Relaxed structures: CoAl(110) on TaN-ended Ta2N(−12−11) (ε-Fe2N structure)

The metal film is strained to fit the substrate, and the learned potential PET-MAD placed it. DFT then relaxed the substrate's upper half and the film's two nearest planes, with the rest of the film rigid.

The substrate's slab alone (24 N and 48 Ta atoms), relaxed in r2SCAN+rVV10:
72
Lattice="5.7922 7.0747 0 -8.6411 7.0747 0 0 0 27.3933" pbc="T T F"
N -0.527 0.43 5.5
N -1.951 7.505 5.5
N -0.261 4.167 6.297
Ta -7.742 6.339 6.347
Ta -0.525 6.339 6.347
N -5.561 6.509 6.298
N 1.656 6.509 6.298
N -1.685 11.241 6.297
Ta -2.348 4.039 6.504
Ta -5.846 8.58 6.499
Ta 1.37 8.58 6.499
Ta -3.772 11.113 6.504
Ta -0.062 2.023 6.606
Ta -3.421 6.739 6.606
Ta 3.796 6.739 6.606
Ta -1.487 9.098 6.606
Ta -5.412 4.431 6.736
Ta 1.805 4.431 6.736
N -5.324 10.266 7.623
N 1.892 10.266 7.623
Ta -2.381 1.95 8.574
Ta -0.414 4.303 8.619
Ta -5.725 6.631 8.619
Ta 1.492 6.631 8.619
Ta -3.805 9.024 8.574
Ta -1.838 11.378 8.619
N -0.253 2.177 8.788
N -3.608 6.893 8.788
N 3.608 6.893 8.788
N -1.678 9.251 8.788
Ta -0.047 0.038 8.975
Ta 1.884 2.397 8.974
Ta -3.403 4.754 8.974
Ta 3.814 4.754 8.974
Ta -1.471 7.113 8.975
Ta 0.46 9.472 8.974
N -7.213 5.905 9.959
N 0.004 5.905 9.959
Ta -0.452 2.338 10.933
Ta -5.747 4.704 10.924
Ta 1.47 4.704 10.924
Ta -3.807 7.055 10.933
Ta 3.41 7.055 10.933
Ta -1.876 9.412 10.933
N 1.69 2.588 11.161
N -3.629 4.906 11.161
N 3.587 4.906 11.161
N 0.265 9.663 11.161
Ta -3.387 2.772 11.309
Ta -1.484 5.171 11.288
Ta -6.787 7.508 11.289
Ta 0.429 7.508 11.289
Ta -4.811 9.847 11.309
Ta -2.909 12.245 11.288
N -3.304 8.611 12.316
N 3.912 8.611 12.316
Ta -1.786 7.37 13.18
Ta 5.431 7.369 13.18
Ta 1.486 2.688 13.253
Ta -3.767 5.086 13.253
Ta 3.45 5.086 13.253
Ta 0.062 9.762 13.253
Ta -1.372 3.214 13.462
Ta -6.682 5.47 13.458
Ta 0.535 5.47 13.458
Ta -4.846 7.783 13.465
Ta 2.37 7.783 13.465
Ta -2.796 10.288 13.462
N -1.635 5.28 13.637
N -6.924 7.634 13.636
N 0.293 7.634 13.636
N -3.059 12.355 13.637

The strained film alone (36 Al and 36 Co atoms), relaxed in r2SCAN+rVV10:
72
Lattice="5.7922 7.0747 0 -8.6411 7.0747 0 0 0 27.3933" pbc="T T F"
Al -0.083 1.986 15.587
Al -2.647 2.772 15.587
Al 4.095 5.131 15.587
Al 1.531 5.917 15.587
Al -1.033 6.703 15.587
Al -3.597 7.489 15.587
Al -6.16 8.275 15.587
Al 0.581 10.633 15.587
Al -1.982 11.419 15.587
Co 2.006 3.558 15.768
Co -0.558 4.344 15.768
Co -3.122 5.131 15.768
Co -5.685 5.917 15.768
Co 3.62 7.489 15.768
Co 1.056 8.275 15.768
Co -1.507 9.061 15.768
Co -4.071 9.847 15.768
Co -2.457 13.777 15.768
Co 1.199 1.592 17.689
Co -1.365 2.378 17.689
Al 0.724 3.95 17.689
Al -1.84 4.737 17.689
Al -4.404 5.523 17.689
Co 2.813 5.523 17.689
Al -6.968 6.309 17.689
Co 0.249 6.309 17.689
Co -2.315 7.095 17.689
Al 4.902 7.095 17.689
Co -4.879 7.881 17.689
Al 2.338 7.881 17.689
Al -0.226 8.667 17.689
Al -2.79 9.453 17.689
Al -5.354 10.239 17.689
Co 1.863 10.239 17.689
Co -0.701 11.025 17.689
Co -3.264 11.811 17.689
Al -0.084 1.985 19.691
Al -2.647 2.771 19.691
Co 2.005 3.557 19.691
Co -0.558 4.343 19.691
Co -3.122 5.129 19.691
Al 4.095 5.129 19.691
Co -5.686 5.915 19.691
Al 1.531 5.915 19.691
Al -1.033 6.701 19.691
Al -3.597 7.488 19.691
Co 3.62 7.488 19.691
Al -6.161 8.274 19.691
Co 1.056 8.274 19.691
Co -1.508 9.06 19.691
Co -4.072 9.846 19.691
Al 0.581 10.632 19.691
Al -1.983 11.418 19.691
Co -2.458 13.776 19.691
Co 1.198 1.592 21.683
Co -1.365 2.378 21.683
Al 0.724 3.95 21.683
Al -1.84 4.736 21.683
Al -4.404 5.522 21.683
Co 2.813 5.522 21.683
Al -6.968 6.308 21.683
Co 0.249 6.308 21.683
Co -2.315 7.094 21.683
Al 4.902 7.095 21.683
Co -4.879 7.881 21.683
Al 2.338 7.881 21.683
Al -0.226 8.667 21.683
Al -2.79 9.453 21.683
Al -5.354 10.239 21.683
Co 1.863 10.239 21.683
Co -0.701 11.025 21.683
Co -3.265 11.811 21.683
